Relaxed crystal structures

Ga3Al (Pm-3m), relaxed in PBEsol:
{"group": "Pm-3m", "cell": {"a": 4.098}, "sites": [["Ga", "3c", 0, 0.5, 0.5], ["Al", "1a", 0, 0, 0]]}

Zn3Al (R-3m), relaxed in r2SCAN:
{"group": "R-3m", "cell": {"a": 2.785, "c": 26.43}, "sites": [["Al", "3a", 0, 0, 0], ["Zn", "3b", 0, 0, 0.5], ["Zn", "6c", 0, 0, 0.2485]]}

Zn3Al (P-6m2), relaxed in r2SCAN:
{"group": "P-6m2", "cell": {"a": 2.722, "c": 9.3}, "sites": [["Al", "1a", 0, 0, 0], ["Zn", "1b", 0, 0, 0.5], ["Zn", "2h", "1/3", "2/3", 0.2566]]}

Au3Al (Pm-3m), relaxed in r2SCAN:
{"group": "Pm-3m", "cell": {"a": 4.065}, "sites": [["Au", "3c", 0, 0.5, 0.5], ["Al", "1a", 0, 0, 0]]}

Zn3Al (P4/mmm), relaxed in r2SCAN:
{"group": "P4/mmm", "cell": {"a": 2.76, "c": 7.792}, "sites": [["Al", "1a", 0, 0, 0], ["Zn", "1b", 0, 0, 0.5], ["Zn", "2h", 0.5, 0.5, 0.2557]]}

Zn3Al (R-3m), relaxed in r2SCAN:
{"group": "R-3m", "cell": {"a": 2.778, "c": 53.102}, "sites": [["Al", "6c", 0, 0, 0.3113], ["Zn", "6c", 0, 0, 0.0647], ["Zn", "6c", 0, 0, 0.187], ["Zn", "6c", 0, 0, 0.4389]]}
